Relaxed structures from a DFT study of these cases:
- N on O's site near the interface of amorphous HfO2 on amorphous InGaZn4O7
- N on O's site with added H near the interface of amorphous HfO2 on amorphous InGaZn4O7

They can include metastable forms and reference structures, such as a clean host or a free molecule. Learned potentials proposed many of the starting structures, and made any amorphous part.

A periodic cell (Ga11HHf40In11NO156Zn44, charge +2), relaxed in r2SCAN:
264
Lattice="11 0 0 0 11 0 0 0 26.5684" pbc="T T T"
O 4.362 8.556 0.173
O 10.945 7.084 0.537
O 2.9 6.413 0.721
In 1.466 2.483 0.838
O 9.704 9.464 0.866
O 6.723 8.924 0.973
Zn 0.173 10.723 1.041
Zn 7.276 7.061 1.079
O 6.15 5.482 1.341
Zn 5.857 1.777 1.476
O 1.181 4.435 1.468
Zn 2.861 8.322 1.496
O 5.162 10.958 1.505
O 1.849 9.915 1.628
In 7.963 10.477 1.582
O 10.846 1.523 1.996
Zn 4.412 5.921 2.034
Zn 3.337 0.055 2.14
Zn 10.155 7.921 2.137
O 7.764 1.405 2.321
O 2.602 1.863 2.505
O 5.309 3.226 2.625
O 8.875 4.049 2.605
Zn 5.464 9.125 2.564
Zn 6.896 4.266 2.697
O 8.435 7.175 2.711
Ga 9.29 2.291 2.769
Zn 1.531 5.503 2.937
O 4.235 7.674 2.962
O 0.099 6.561 3.612
O 7.054 9.914 3.594
Zn 0.969 1.664 3.657
O 3.31 5.305 3.692
In 3.738 3.086 3.883
O 10.179 9.207 3.929
In 9.053 5.608 4.015
O 4.098 10.481 3.962
Zn 8.182 8.545 4.253
Zn 5.882 0.149 4.512
O 9.981 1.848 4.515
O 7.123 4.751 4.628
O 2.172 8.326 4.573
Ga 3.543 6.978 4.707
Ga 0.371 8.022 4.741
Zn 10.153 10.911 4.895
O 1.898 3.007 5.001
O 1.322 0.254 5.068
O 5.127 1.922 5.098
Ga 2.762 10.012 5.071
Zn 6.42 3.255 5.542
O 8.182 7.112 5.517
Zn 1.085 4.66 5.801
O 10.113 4.871 5.756
O 4.95 7.308 5.871
Zn 6.463 6.056 6.003
Zn 9.586 2.989 6.136
O 2.338 6.056 6.285
Ga 1.515 1.663 6.386
O 0.01 7.926 6.522
O 9.182 10.526 6.499
O 6.184 10.739 6.553
O 7.828 2.391 6.849
O 3.323 9.721 6.822
Zn 4.787 1.152 6.865
O 5.347 4.483 6.874
Zn 5.223 8.943 6.92
In 9.39 6.543 7.093
Ga 7.793 0.495 7.198
O 0.342 2.888 7.204
O 2.982 1.402 7.472
Zn 3.778 5.441 7.494
Zn 10.421 9.512 7.618
O 0.675 0.358 7.703
Zn 1.572 7.333 7.841
O 7.623 5.572 7.941
Ga 2.345 10.516 8.209
In 6.62 3.679 8.44
O 5.42 1.961 8.514
O 10.957 6.013 8.484
Zn 0.732 4.287 8.618
O 5.949 8.461 8.695
O 9.169 8.101 8.769
O 1.097 9.102 8.805
O 2.652 4.364 8.9
O 3.299 7.117 8.943
O 8.137 0.244 9.026
Ga 0.283 1.599 9.023
Zn 3.426 2.568 9.121
O 10.343 3.155 9.521
In 6.703 6.515 9.579
O 3.536 10.569 9.635
H 9.508 0.23 9.72
Zn 4.224 8.7 9.782
Zn 5.178 0.658 9.922
O 5.306 4.986 9.93
Ga 10.006 6.779 9.899
In 7.544 9.361 9.865
O 1.759 1.838 10.134
O 10.401 0.332 10.2
O 7.287 3.229 10.464
In 3.3 5.694 10.491
Zn 7.702 1.399 10.672
In 0.177 9.318 10.713
O 8.575 6.009 10.761
O 4.246 2.135 10.958
N 10.429 3.367 11.019
O 0.362 7.234 11.031
O 6.497 10.89 11.102
O 6.672 7.855 11.17
O 9.13 9.015 11.321
Zn 5.536 3.544 11.405
Zn 1.339 3.25 11.502
Zn 8.758 4.187 11.492
In 2.89 0.676 11.717
O 4.28 9.107 11.737
Zn 10.457 1.583 11.901
O 2.012 4.901 12.043
O 1.536 10.09 12.056
O 4.038 6.5 12.281
O 8.681 1.194 12.415
Zn 8.333 7.293 12.356
Zn 2.653 8.492 12.463
Zn 0.528 6.064 12.64
Ga 5.322 7.804 12.577
Zn 8.651 10.25 12.667
Zn 6.009 0.011 13.021
O 1.092 1.662 12.956
O 5.199 4.011 13.234
O 4.157 0.55 13.436
O 8.311 4.086 13.434
Zn 3.448 5.01 13.551
O 9.767 6.575 13.634
O 6.706 7.039 13.571
O 1.576 7.478 13.615
O 6.532 1.747 13.942
Zn 6.594 5.058 13.914
O 10.16 9.884 13.908
Zn 0.881 10.837 13.939
Ga 8.262 2.289 13.977
O 7.265 9.834 14.027
O 2.986 3.078 14.203
Zn 10.773 8.108 14.367
O 10.91 4.139 14.63
O 4.569 8.334 14.575
Hf 4.792 2.33 14.711
Hf 1.212 2.698 14.937
O 2.167 9.773 15.006
Zn 4.08 10.276 14.982
O 9.347 1.412 15.183
Hf 9.336 5.187 15.232
O 3.069 5.726 15.404
Hf 2.587 7.678 15.424
Hf 8.759 10.249 15.474
O 7.285 5.791 15.635
Hf 6.49 7.722 15.588
O 0.963 0.911 15.715
O 8.426 8.276 16.029
O 4.733 0.778 16.128
O 8.244 3.645 16.091
O 5.083 3.791 16.074
O 0.669 7.657 16.089
O 7.575 0.402 16.611
O 10.35 9.821 16.619
O 1.911 3.317 16.769
O 9.764 5.928 17.044
O 5.346 6.591 16.96
O 5.852 9.129 16.963
Hf 1.363 10.297 16.973
Hf 3.398 4.683 17.148
Hf 8.813 2.035 17.196
O 2.945 8.787 17.156
Hf 6.649 4.634 17.359
Hf 10.218 7.873 17.515
Hf 5.856 0.09 17.705
O 10.25 3.444 18.059
O 2.038 0.706 18.155
Hf 4.484 7.941 18.204
O 10.218 0.917 18.257
O 7.298 2.834 18.284
O 2.989 6.283 18.348
Hf 0.95 2.306 18.482
O 4.923 4.303 18.508
O 0.528 9.205 18.648
O 7.681 5.785 18.706
O 8.814 8.616 18.889
O 4.738 9.888 18.989
O 7.476 0.253 19.062
O 0.169 6.631 19.145
O 5.137 1.508 19.235
O 2.321 3.832 19.185
Hf 9.562 5.073 19.159
Hf 9.326 10.58 19.58
O 5.628 7.402 19.836
Hf 4.209 3.26 20.085
Hf 1.793 5.657 20.099
Hf 7.212 1.981 20.335
Hf 7.67 7.669 20.28
O 8.641 3.615 20.383
O 0.632 2.018 20.483
Hf 1.151 8.872 20.484
Hf 4.391 0 20.587
O 2.425 10.384 20.616
O 2.706 7.541 20.691
O 8.99 1.115 20.838
O 10.927 4.654 20.755
O 8.952 6.365 20.934
O 10.861 10.363 21.04
O 5.907 3.425 21.112
O 3.365 1.713 21.182
O 3.542 4.966 21.212
O 8.349 9.48 21.269
O 6.176 0.516 21.474
Hf 10.011 2.738 21.564
Hf 4.692 7.341 21.693
Hf 1.598 0.815 21.85
O 4.713 9.421 21.884
O 10.959 7.93 22.034
O 6.708 7.949 22.161
O 1.387 5.867 22.336
Hf 10.179 5.872 22.482
O 7.842 2.505 22.674
O 5.733 5.853 22.671
Hf 6.584 9.994 22.728
Hf 9.895 9.833 22.842
O 1.688 3.132 22.904
O 10.835 1.127 22.952
Hf 6.525 4.03 22.993
O 1.59 9.659 22.964
Hf 2.903 4.576 23.14
O 10.282 3.913 23.217
O 3.581 7.276 23.394
Hf 1.546 7.648 23.45
O 8.255 5.442 23.459
O 8.283 10.843 23.549
O 4.596 3.431 23.637
O 2.417 0.925 23.769
O 8.85 8.207 23.757
Hf 7.091 7.042 24.099
O 5.706 0.558 24.254
Hf 0.487 2.424 24.505
O 10.959 6.676 24.487
O 6.055 8.857 24.518
Hf 7.741 1.45 24.656
O 10.764 9.656 24.738
Hf 4.065 1.829 24.875
Zn 9.096 4.097 24.901
O 2.454 5.623 24.857
O 7.152 3.519 24.989
Hf 1.832 10.383 24.962
O 9.525 2.042 25.127
O 5.586 6.084 25.285
O 2.127 8.37 25.283
Hf 3.884 7.103 25.504
O 2.36 2.886 25.559
Hf 9.838 8.072 25.632
O 10.938 4.066 25.735
O 3.636 10.972 25.792
O 8.168 6.995 25.91
O 0.829 0.825 26.049
Hf 5.538 10.132 26.087
O 7.285 0.31 26.303
Zn 5.882 4.356 26.275
O 5.073 2.569 26.418
Hf 1.042 5.603 26.35

A periodic cell (Ga11HHf40In11NO156Zn44, charge +3, net moment 1 μB), relaxed in r2SCAN:
264
Lattice="11 0 0 0 11 0 0 0 26.5684" pbc="T T T"
O 4.371 8.567 0.17
O 10.95 7.106 0.563
O 2.896 6.426 0.722
In 1.48 2.501 0.824
O 9.7 9.488 0.88
O 6.729 8.935 0.988
Zn 0.171 10.745 1.029
Zn 7.289 7.073 1.092
O 6.162 5.494 1.345
O 1.177 4.448 1.441
Zn 5.85 1.801 1.486
Zn 2.856 8.344 1.477
O 5.174 10.974 1.515
O 1.852 9.942 1.615
In 7.956 10.499 1.592
O 10.845 1.543 1.994
Zn 4.422 5.938 2.022
Zn 3.341 0.075 2.129
Zn 10.138 7.949 2.147
O 7.758 1.422 2.34
O 2.601 1.889 2.508
O 8.889 4.063 2.626
Zn 5.466 9.139 2.569
O 5.319 3.245 2.652
Zn 6.91 4.284 2.7
O 8.443 7.175 2.743
Ga 9.291 2.302 2.774
Zn 1.551 5.539 2.877
O 4.234 7.689 2.95
Zn 0.963 1.669 3.642
O 7.052 9.922 3.619
O 3.308 5.316 3.686
O 0.12 6.506 3.689
In 3.721 3.11 3.885
O 10.176 9.188 3.948
In 9.074 5.606 4.049
O 4.09 10.503 3.959
Zn 8.17 8.54 4.275
Zn 5.868 0.174 4.503
O 9.97 1.848 4.53
O 2.162 8.335 4.54
O 7.145 4.765 4.637
Ga 3.549 7.003 4.686
Ga 0.373 8.012 4.761
Zn 10.129 10.906 4.893
O 1.306 0.255 5.038
O 1.857 3.026 5.033
O 5.107 1.95 5.107
Ga 2.752 10.015 5.054
Zn 6.411 3.275 5.527
O 8.206 7.115 5.563
Zn 1.089 4.76 5.674
O 10.127 4.856 5.823
O 4.968 7.335 5.834
Zn 6.47 6.086 5.983
Zn 9.565 2.98 6.147
O 2.35 6.089 6.261
Ga 1.47 1.641 6.366
O 9.152 10.53 6.504
O 0.023 7.924 6.551
O 6.145 10.774 6.564
O 3.306 9.671 6.799
Zn 4.761 1.189 6.864
O 7.796 2.401 6.876
O 5.375 4.528 6.863
Zn 5.232 8.962 6.882
Ga 7.767 0.498 7.194
In 9.395 6.555 7.161
O 0.271 2.762 7.314
O 2.939 1.348 7.443
Zn 3.777 5.431 7.462
Zn 10.438 9.525 7.608
O 0.656 0.26 7.67
Zn 1.593 7.344 7.829
O 7.643 5.584 8.021
Ga 2.354 10.494 8.184
In 6.604 3.709 8.438
O 5.304 2.062 8.534
Zn 0.74 4.282 8.537
O 10.963 6.005 8.549
O 5.98 8.441 8.656
O 2.645 4.302 8.812
O 9.265 8.156 8.847
O 3.306 7.029 8.917
O 1.185 9.078 8.859
O 8.017 0.264 9.042
Ga 0.276 1.565 8.974
Zn 3.307 2.484 9.121
O 3.679 10.54 9.527
O 10.308 3.192 9.562
In 6.663 6.526 9.622
H 9.404 0.264 9.665
Zn 4.234 8.608 9.689
Zn 5.253 0.744 9.876
In 7.491 9.376 9.909
O 5.278 4.973 9.964
Ga 10.065 6.786 9.988
O 10.307 0.356 10.133
O 1.702 1.7 10.121
O 7.243 3.22 10.481
In 3.222 5.579 10.451
In 0.07 9.343 10.645
Zn 7.72 1.404 10.754
O 8.552 6.102 10.802
N 10.221 3.321 10.918
O 4.067 2.118 11.072
O 0.415 7.246 11.149
O 6.517 7.904 11.191
O 6.428 10.935 11.152
Zn 5.482 3.513 11.397
O 9.056 9.043 11.364
Zn 8.634 4.288 11.503
In 3.2 0.062 11.631
O 4.015 9.01 11.653
Zn 2.204 2.761 11.834
Zn 10.597 1.658 11.85
O 1.958 4.67 11.947
O 1.459 9.977 12.032
Zn 2.322 8.097 12.166
O 3.864 6.498 12.25
O 8.779 1.262 12.422
Zn 8.238 7.364 12.413
Ga 5.154 7.814 12.62
Zn 8.758 10.332 12.708
Zn 0.5 5.713 12.888
O 1.05 1.623 13.037
Zn 6.119 0.028 13.125
O 5.153 4.021 13.216
O 4.228 0.463 13.43
O 8.299 4.102 13.423
Zn 3.41 5.012 13.557
O 6.596 7.014 13.551
O 9.648 6.601 13.669
O 1.497 7.292 13.666
Zn 6.564 5.045 13.923
Zn 0.936 10.815 13.905
O 6.557 1.794 13.956
Ga 8.3 2.317 14.011
O 7.338 9.811 14.027
O 10.199 9.881 13.96
O 2.94 3.021 14.133
Zn 10.759 8.067 14.339
O 10.992 4.292 14.454
O 4.567 8.336 14.515
Hf 4.78 2.332 14.703
Hf 1.154 2.699 14.94
O 2.17 9.759 14.985
Zn 4.081 10.258 15.018
O 9.428 1.468 15.197
Hf 9.321 5.212 15.235
O 3.085 5.726 15.399
Hf 2.577 7.683 15.395
Hf 8.804 10.24 15.513
O 7.302 5.804 15.615
Hf 6.507 7.739 15.566
O 0.994 0.916 15.745
O 5.071 3.794 16.039
O 8.431 8.289 16.044
O 4.731 0.799 16.115
O 8.26 3.644 16.06
O 0.68 7.713 16.105
O 7.584 0.438 16.564
O 1.908 3.336 16.728
O 10.352 9.845 16.695
O 5.374 6.615 16.942
O 5.839 9.164 16.905
O 9.786 5.938 17.022
Hf 1.383 10.289 16.976
O 2.98 8.796 17.124
Hf 8.823 2.045 17.213
Hf 3.392 4.696 17.156
Hf 6.655 4.651 17.352
Hf 10.253 7.871 17.548
Hf 5.873 0.115 17.689
O 10.272 3.46 18.023
O 2.06 0.699 18.167
Hf 4.505 7.954 18.188
O 10.232 0.942 18.276
O 7.307 2.867 18.272
O 3.006 6.307 18.344
Hf 0.965 2.298 18.47
O 4.934 4.317 18.484
O 7.699 5.784 18.679
O 0.591 9.183 18.666
O 8.836 8.627 18.901
O 7.508 0.292 19.024
O 4.772 9.902 18.975
O 2.336 3.85 19.147
O 0.17 6.612 19.129
O 5.158 1.523 19.219
Hf 9.573 5.069 19.151
Hf 9.341 10.593 19.589
O 5.644 7.419 19.832
Hf 4.223 3.275 20.075
Hf 1.799 5.662 20.102
Hf 7.224 1.998 20.335
Hf 7.683 7.689 20.293
O 8.663 3.613 20.365
O 0.644 2.034 20.471
Hf 1.18 8.898 20.518
Hf 4.412 0.016 20.576
O 2.45 10.408 20.64
O 2.712 7.538 20.708
O 8.995 1.123 20.847
O 10.938 4.662 20.753
O 8.953 6.364 20.926
O 10.869 10.378 21.041
O 5.921 3.449 21.096
O 3.387 1.737 21.165
O 3.53 4.945 21.215
O 8.353 9.498 21.269
O 6.193 0.532 21.464
Hf 10.025 2.745 21.563
Hf 4.704 7.362 21.696
Hf 1.619 0.852 21.856
O 4.736 9.438 21.871
O 10.967 7.927 22.037
O 6.723 7.961 22.169
O 1.392 5.862 22.344
Hf 10.18 5.884 22.479
O 7.845 2.526 22.666
O 5.734 5.869 22.669
Hf 6.601 10.008 22.726
O 1.679 3.101 22.88
Hf 9.917 9.851 22.856
O 10.847 1.131 22.956
Hf 6.524 4.046 22.99
O 1.57 9.656 22.967
Hf 2.889 4.552 23.14
O 10.284 3.924 23.214
O 3.599 7.32 23.401
O 8.262 5.461 23.461
Hf 1.559 7.644 23.456
O 8.297 10.862 23.547
O 4.599 3.436 23.629
O 2.465 0.908 23.757
O 8.864 8.228 23.768
Hf 7.102 7.061 24.109
O 5.715 0.574 24.254
Hf 0.472 2.439 24.51
O 10.966 6.692 24.505
O 6.073 8.878 24.52
Hf 7.742 1.464 24.656
O 2.458 5.644 24.841
O 10.766 9.688 24.76
Hf 4.077 1.835 24.876
Zn 9.091 4.118 24.898
O 7.151 3.531 24.984
Hf 1.843 10.392 24.962
O 9.524 2.058 25.135
O 5.596 6.098 25.288
O 2.127 8.38 25.29
O 2.359 2.908 25.527
Hf 3.893 7.114 25.5
Hf 9.845 8.096 25.643
O 10.934 4.09 25.724
O 3.644 10.988 25.808
O 8.177 7.016 25.921
O 0.842 0.85 26.045
Hf 5.546 10.145 26.091
O 7.29 0.326 26.306
Zn 5.888 4.37 26.274
Hf 1.036 5.631 26.331
O 5.067 2.59 26.429

A periodic cell (Ga11HHf40In11NO156Zn44, charge +1, net moment 1 μB), relaxed in r2SCAN:
264
Lattice="11 0 0 0 11 0 0 0 26.5684" pbc="T T T"
O 4.405 8.614 0.112
O 2.959 6.478 0.639
O 10.96 7.123 0.56
In 1.494 2.522 0.838
O 6.792 8.981 0.895
O 9.724 9.506 0.88
Zn 0.16 10.797 1.045
Zn 7.343 7.117 1.106
O 6.18 5.556 1.316
Zn 5.901 1.802 1.427
Zn 2.853 8.379 1.383
O 1.311 4.486 1.459
O 1.861 9.972 1.489
O 5.174 10.984 1.525
In 7.999 10.53 1.574
Zn 4.421 6.017 1.938
O 10.867 1.586 2.019
Zn 3.33 0.06 2.154
Zn 10.171 7.945 2.176
O 7.803 1.457 2.314
O 2.633 1.863 2.477
Zn 5.558 9.164 2.471
O 5.404 3.248 2.592
O 8.908 4.138 2.669
Zn 6.933 4.368 2.684
Ga 9.308 2.374 2.76
O 8.427 7.273 2.781
O 4.254 7.83 2.824
Zn 1.478 5.201 3.193
O 3.45 5.458 3.612
O 7.052 9.97 3.572
Zn 0.99 1.843 3.706
In 3.732 3.232 3.732
O 0.118 6.515 3.662
O 10.261 9.186 3.915
O 3.985 10.591 4.019
In 9.041 5.725 4.107
Zn 5.789 0.243 4.371
O 1.715 3.541 4.424
Zn 8.207 8.696 4.438
O 9.962 1.891 4.512
Ga 3.671 7.121 4.513
O 7.096 4.884 4.616
O 2.2 8.359 4.59
Zn 10.121 10.952 4.716
Ga 0.407 7.967 4.769
O 5.021 2.071 5.032
O 1.26 0.309 5.109
Ga 2.733 10.049 5.177
Zn 6.363 3.367 5.453
O 8.252 7.212 5.669
O 5.032 7.389 5.711
Zn 1.015 4.721 5.854
O 10.024 4.976 5.857
Zn 9.546 3.084 6.074
Zn 6.524 6.153 6.07
O 8.888 10.407 6.114
O 2.295 6.083 6.364
O 6.004 10.853 6.382
Ga 1.163 1.381 6.642
O 0.066 7.958 6.573
O 7.77 2.429 6.749
Zn 5.363 8.994 6.741
Zn 4.659 1.302 6.753
O 0.458 3.034 6.93
O 5.362 4.534 6.862
O 3.302 9.507 6.89
Ga 7.68 0.507 6.953
In 9.449 6.599 7.318
O 2.832 1.143 7.406
Zn 3.737 5.361 7.437
Zn 10.2 9.593 7.373
Zn 1.969 7.689 7.555
O 0.01 0.4 7.712
O 7.639 5.531 7.988
O 6.334 8.345 8.348
In 6.582 3.659 8.39
O 5.235 2.022 8.481
Ga 2.674 10.483 8.455
Zn 0.828 4.091 8.563
O 10.607 5.539 8.749
O 7.674 0.263 8.77
O 9.397 8.418 8.762
O 1.392 9.18 8.78
O 2.705 4.166 8.883
O 3.494 6.929 8.859
Zn 3.353 2.366 9.217
Ga 0.26 0.916 9.452
H 9.907 2.954 9.521
Zn 4.637 8.374 9.47
Zn 5.71 0.551 9.623
In 6.739 6.47 9.607
O 4.167 10.261 9.605
O 2.034 0.84 9.847
O 10.805 2.713 9.792
In 7.683 9.334 9.802
O 5.393 4.873 10.039
In 10.937 8.996 10.319
O 7.436 3.089 10.36
O 10.085 10.979 10.432
Zn 8.17 1.263 10.529
In 3.351 5.53 10.454
Ga 10.276 5.96 10.492
O 8.42 6.144 10.908
O 6.049 7.996 10.869
O 4.123 2.065 11.034
O 0.571 7.153 10.995
O 6.83 10.943 11.113
Zn 5.593 3.343 11.367
O 8.954 8.887 11.493
In 3.328 10.975 11.55
Zn 8.4 4.273 11.599
N 10.444 4.518 11.745
O 1.572 9.787 11.891
O 2.338 4.564 12.037
Zn 10.636 2.624 12.052
O 3.719 6.891 12.103
Zn 2.056 7.945 12.164
Zn 9.421 10.597 12.315
O 9.02 1.543 12.364
Zn 2.754 2.644 12.384
Zn 8.305 7.417 12.569
Ga 5.167 7.945 12.612
O 4.703 9.733 12.603
O 1.034 1.771 12.967
Zn 6.369 10.766 12.991
Zn 0.616 5.409 13.077
O 5.158 4.001 13.162
O 6.566 7.019 13.42
O 3.697 0.933 13.463
O 8.185 4.081 13.512
Zn 3.495 5.104 13.61
Zn 1.058 10.832 13.709
O 6.52 1.607 13.808
O 1.407 7.076 13.76
O 9.56 6.628 13.855
O 10.237 9.921 13.911
Ga 8.236 2.267 13.963
Zn 6.489 5.084 13.963
O 7.214 9.569 14.277
O 2.942 3.203 14.37
Zn 10.762 8.066 14.36
O 10.934 4.213 14.632
Zn 4.076 10.249 14.617
Hf 4.787 2.232 14.695
O 4.547 8.187 14.71
O 2.192 9.68 14.857
Hf 1.153 2.66 15.015
O 9.357 1.491 15.199
Hf 9.28 5.22 15.319
O 3.121 5.731 15.433
Hf 2.604 7.688 15.418
Hf 8.782 10.275 15.418
Hf 6.536 7.824 15.544
O 1.015 0.815 15.606
O 7.269 5.86 15.599
O 4.754 0.67 16.019
O 5.09 3.751 16.046
O 8.495 8.304 16.125
O 8.181 3.688 16.158
O 0.674 7.879 16.158
O 7.545 0.442 16.532
O 10.289 9.943 16.673
O 1.856 3.284 16.811
Hf 1.346 10.241 16.887
O 5.396 6.569 17.008
O 5.899 9.098 17.015
Hf 3.388 4.636 17.141
O 9.803 5.973 17.078
Hf 8.742 2.041 17.242
O 2.945 8.773 17.158
Hf 6.613 4.701 17.369
Hf 10.161 7.956 17.51
Hf 5.851 0.067 17.664
O 1.956 0.674 18.1
O 10.248 3.481 18.05
Hf 4.492 7.922 18.191
O 10.176 0.995 18.3
O 7.266 2.883 18.327
O 2.977 6.244 18.318
Hf 0.913 2.282 18.521
O 4.901 4.285 18.5
O 7.701 5.81 18.717
O 0.451 9.283 18.659
O 8.792 8.655 18.925
O 7.509 0.313 18.993
O 4.735 9.886 18.973
O 5.107 1.502 19.203
O 2.317 3.812 19.201
Hf 9.581 5.096 19.17
O 0.197 6.696 19.205
Hf 9.346 10.601 19.586
O 5.638 7.41 19.833
Hf 4.195 3.248 20.09
Hf 1.813 5.668 20.079
Hf 7.213 2.005 20.323
Hf 7.67 7.678 20.289
O 8.652 3.633 20.389
Hf 1.127 8.849 20.446
O 0.628 2.007 20.518
O 2.732 7.559 20.632
O 2.417 10.363 20.609
Hf 4.382 10.995 20.564
O 10.94 4.656 20.758
O 8.98 1.126 20.855
O 8.969 6.385 20.939
O 5.902 3.431 21.109
O 10.873 10.372 21.054
O 3.356 1.699 21.186
O 3.547 4.978 21.203
O 8.346 9.518 21.285
O 6.179 0.528 21.437
Hf 10.009 2.748 21.581
Hf 4.695 7.373 21.676
Hf 1.597 0.782 21.87
O 4.731 9.443 21.875
O 10.96 7.968 22.049
O 6.721 7.971 22.157
O 1.396 5.916 22.32
Hf 10.203 5.893 22.474
O 5.735 5.883 22.649
O 7.85 2.54 22.676
Hf 6.617 10.023 22.701
O 1.695 3.177 22.91
Hf 9.911 9.876 22.864
O 10.836 1.144 22.971
Hf 6.529 4.069 22.982
O 1.586 9.711 23
Hf 2.906 4.618 23.134
O 10.29 3.941 23.224
O 8.269 5.484 23.448
O 3.575 7.332 23.365
Hf 1.538 7.688 23.466
O 4.606 3.473 23.625
O 8.292 10.886 23.56
O 2.41 0.962 23.786
O 8.85 8.266 23.782
Hf 7.116 7.079 24.1
O 5.722 0.606 24.243
Hf 0.503 2.474 24.51
O 10.958 6.72 24.488
O 6.073 8.901 24.495
Hf 7.753 1.507 24.647
O 2.451 5.686 24.827
O 10.77 9.696 24.766
Hf 4.069 1.877 24.862
Zn 9.118 4.155 24.915
O 7.166 3.573 24.979
Hf 1.84 10.427 25.005
O 9.532 2.1 25.135
O 5.607 6.115 25.256
O 2.135 8.41 25.291
O 2.379 2.936 25.549
Hf 3.919 7.158 25.451
O 10.966 4.12 25.749
Hf 9.852 8.104 25.651
O 3.66 0.028 25.791
O 8.194 7.001 25.914
O 0.826 0.893 26.051
Hf 5.565 10.19 26.052
O 7.279 0.406 26.321
Zn 5.902 4.403 26.272
O 5.08 2.621 26.401
Hf 1.09 5.654 26.388
